Relaxed structures: Im-3m W(100) on P63/mmc CuS(0001)

6 cells of W(100) on 5 of CuS(0001), with [010] along [1-100]; the film is strained by +2.9% and −0.9% in the plane and −0.6% along its normal. The learned potential PET-MAD placed the film on the substrate, for up to three pairs of terminations. DFT then relaxed up to 6 Å on each side of the interface, with the rest of the substrate held and the rest of the film rigid, and the same atoms of each slab alone.

The interface (Cu30S30W48), relaxed in r2SCAN+rVV10:
108
Lattice="0 6.5038 0 -9.3874 -3.2519 0 0 0 40.32" pbc="T T F"
S -7.516 -2.173 6.768
Cu -5.638 -1.089 6.753
S -5.638 1.079 6.768
S -1.883 1.079 6.768
Cu -7.516 2.163 6.753
Cu -3.761 2.163 6.753
Cu -0.006 2.163 6.753
S -3.761 4.331 6.768
S -0.006 4.331 6.768
Cu -1.883 5.415 6.753
Cu -7.507 -2.171 9.043
Cu -9.384 1.081 9.043
Cu -5.629 1.081 9.043
Cu -1.874 1.081 9.043
Cu -3.752 4.333 9.043
S -7.508 -0.004 9.784
S -3.753 -0.004 9.784
S -9.386 3.248 9.784
S -5.631 3.248 9.784
S -1.876 3.248 9.784
S -7.51 0 11.881
S -3.755 0 11.881
S 0 0 11.881
S -5.632 3.252 11.881
S -1.877 3.252 11.881
Cu -5.632 -1.084 12.576
Cu -7.51 2.168 12.576
Cu -3.755 2.168 12.576
Cu 0 2.168 12.576
Cu -1.877 5.42 12.576
Cu -7.51 -2.168 14.899
S -5.632 -1.084 14.899
Cu -5.632 1.084 14.899
Cu -1.877 1.084 14.899
S -7.51 2.168 14.899
S -3.755 2.168 14.899
S 0 2.168 14.899
Cu -3.755 4.336 14.899
Cu 0 4.336 14.899
S -1.877 5.42 14.899
Cu -5.588 -1.258 17.305
Cu -9.352 -1.198 17.345
Cu -7.543 1.996 17.309
Cu -3.781 2.054 17.348
Cu -1.87 5.17 17.318
S -3.708 -0.153 17.892
S -0.027 6.352 17.896
S -7.432 -0.149 17.972
S -5.692 3.101 17.974
S -1.869 3.045 18.066
Cu -3.553 -0.151 20.107
Cu -0.183 6.359 20.112
Cu -7.167 -0.196 20.22
Cu -5.952 3.052 20.224
Cu -1.869 2.808 20.364
S -9.147 -1.295 20.718
S -3.975 1.951 20.717
S -5.323 -1.376 20.893
S -7.802 1.878 20.893
S -1.869 5.063 20.936
W -3.418 5.286 22.779
W -0.317 5.282 22.778
W -6.507 -1.198 22.874
W -6.613 2.053 22.871
W -3.366 2.103 22.892
W -0.366 2.115 22.893
W -8.134 0.422 24.343
W -5 0.417 24.328
W -1.867 0.412 24.326
W -8.122 3.67 24.328
W -4.985 3.674 24.344
W -1.867 3.722 24.371
W -6.561 -1.206 25.946
W -6.562 2.047 25.944
W -3.432 5.302 25.936
W -0.304 5.302 25.936
W -3.432 2.045 25.957
W -0.302 2.044 25.958
W -8.125 0.421 27.475
W -4.996 0.418 27.473
W -1.866 0.419 27.473
W -8.125 3.67 27.472
W -4.998 3.673 27.475
W -1.868 3.674 27.481
W -6.561 -1.208 29.068
W -6.561 2.044 29.068
W -3.432 2.044 29.068
W -0.303 2.044 29.068
W -3.432 5.296 29.068
W -0.303 5.296 29.068
W -8.125 0.418 30.596
W -4.996 0.418 30.596
W -1.867 0.418 30.596
W -8.125 3.67 30.596
W -4.996 3.67 30.596
W -1.867 3.67 30.596
W -6.558 -1.207 32.243
W -6.558 2.045 32.243
W -3.429 2.045 32.243
W -0.3 2.045 32.243
W -3.429 5.296 32.243
W -0.3 5.296 32.243
W -8.118 0.418 33.612
W -4.989 0.418 33.612
W -1.86 0.418 33.612
W -8.118 3.67 33.612
W -4.989 3.67 33.612
W -1.86 3.67 33.612

The strained slab of Im-3m W(100) alone (W48), relaxed in r2SCAN+rVV10:
48
Lattice="0 6.5038 0 -9.3874 -3.2519 0 0 0 24" pbc="T T F"
W -6.721 -1.603 6.644
W -3.591 1.648 6.644
W -6.405 2.1 6.644
W -0.147 2.101 6.644
W -0.462 4.9 6.644
W -3.277 5.353 6.644
W -5.031 0.221 8.098
W -8.096 0.277 8.098
W -1.837 0.276 8.098
W -8.16 3.473 8.098
W -4.967 3.528 8.098
W -1.902 3.473 8.098
W -6.568 -1.392 9.685
W -6.558 1.889 9.685
W -3.439 1.86 9.684
W -0.3 1.889 9.684
W -3.429 5.141 9.684
W -0.31 5.112 9.684
W -8.129 0.247 11.236
W -1.871 0.247 11.236
W -4.997 0.251 11.237
W -8.127 3.502 11.236
W -5 3.499 11.236
W -1.868 3.502 11.236
W -6.563 -1.377 12.822
W -6.563 1.875 12.822
W -3.434 1.875 12.822
W -0.305 1.875 12.822
W -3.434 5.127 12.822
W -0.305 5.127 12.822
W -8.127 0.249 14.351
W -4.998 0.249 14.351
W -1.869 0.249 14.351
W -8.127 3.501 14.351
W -4.998 3.501 14.351
W -1.869 3.501 14.351
W -6.561 -1.376 15.998
W -6.561 1.876 15.998
W -3.432 1.876 15.998
W -0.302 1.876 15.998
W -3.432 5.128 15.998
W -0.302 5.127 15.998
W -8.12 0.249 17.366
W -4.991 0.249 17.366
W -1.862 0.249 17.366
W -8.12 3.501 17.366
W -4.991 3.501 17.366
W -1.862 3.501 17.366

The interface (Cu30S30W48), relaxed in r2SCAN+rVV10:
108
Lattice="0 6.5038 0 -9.3874 -3.2519 0 0 0 40.32" pbc="T T F"
Cu -5.658 -1.096 6.935
Cu -7.535 2.156 6.935
Cu -3.78 2.156 6.935
Cu -0.025 2.156 6.935
Cu -1.903 5.407 6.935
S -7.534 -0.014 7.134
S -3.779 -0.013 7.134
S -5.656 3.238 7.134
S -1.901 3.238 7.134
S -0.024 6.49 7.134
S -7.533 0.001 9.32
S -3.778 0.001 9.32
S -0.023 0.001 9.32
S -5.656 3.253 9.32
S -1.901 3.253 9.32
Cu -7.534 -2.167 10.008
Cu -5.657 1.084 10.008
Cu -1.902 1.084 10.008
Cu -3.779 4.336 10.008
Cu -0.024 4.336 10.008
S -7.51 -2.168 12.316
Cu -5.632 -1.084 12.316
S -5.632 1.084 12.316
S -1.877 1.084 12.316
Cu -7.51 2.168 12.316
Cu -3.755 2.168 12.316
Cu 0 2.168 12.316
S -3.755 4.336 12.316
S 0 4.336 12.316
Cu -1.877 5.42 12.316
Cu -7.51 -2.168 14.639
Cu -5.632 1.084 14.639
Cu -1.877 1.084 14.639
Cu -3.755 4.336 14.639
Cu 0 4.336 14.639
S -7.51 0 15.334
S -3.755 0 15.334
S 0 0 15.334
S -5.632 3.252 15.334
S -1.877 3.252 15.334
S -9.375 -3.225 17.427
S -3.768 0.029 17.427
S -1.877 3.271 17.444
S -7.52 -0.004 17.454
S -5.623 3.25 17.454
Cu -5.63 -1.083 18.043
Cu -7.513 2.168 18.041
Cu -1.879 5.476 18.005
Cu -3.735 2.177 18.165
Cu -0.022 2.175 18.169
Cu -1.876 0.895 20.16
S -1.871 5.23 20.237
S -5.449 -0.887 20.297
S -7.679 2.364 20.297
S -3.699 2.138 20.51
S -0.052 2.14 20.513
Cu -3.57 4.232 21.235
Cu -0.167 4.238 21.23
Cu -6.62 0.745 21.35
Cu -6.515 4.001 21.348
W -1.872 2.261 22.424
W -8.341 -0.936 22.643
W -4.793 2.316 22.641
W -1.873 5.766 22.608
W -5.053 -0.762 22.695
W -8.077 2.49 22.699
W -6.59 0.818 24.126
W -6.542 4.072 24.125
W -3.417 4.066 24.069
W -0.328 4.066 24.07
W -3.428 0.791 24.16
W -0.317 0.79 24.161
W -8.139 -0.822 25.725
W -5.005 -0.828 25.747
W -8.128 2.423 25.749
W -4.993 2.428 25.726
W -1.872 2.44 25.702
W -1.873 5.669 25.743
W -6.566 0.805 27.266
W -3.438 0.802 27.274
W -0.309 0.8 27.275
W -6.567 4.056 27.264
W -3.436 4.056 27.261
W -0.31 4.055 27.261
W -8.132 -0.821 28.86
W -5.003 -0.821 28.86
W -8.132 2.431 28.86
W -5.003 2.431 28.86
W -1.874 2.431 28.86
W -1.874 5.683 28.86
W -6.567 0.806 30.389
W -3.438 0.806 30.389
W -0.308 0.806 30.389
W -6.567 4.058 30.389
W -3.438 4.058 30.389
W -0.308 4.058 30.389
W -8.129 -0.82 32.036
W -5 -0.82 32.036
W -8.129 2.432 32.036
W -5 2.432 32.036
W -1.871 2.432 32.036
W -1.871 5.684 32.036
W -6.56 0.805 33.404
W -3.431 0.805 33.404
W -0.301 0.805 33.404
W -6.56 4.057 33.404
W -3.431 4.057 33.404
W -0.301 4.057 33.404
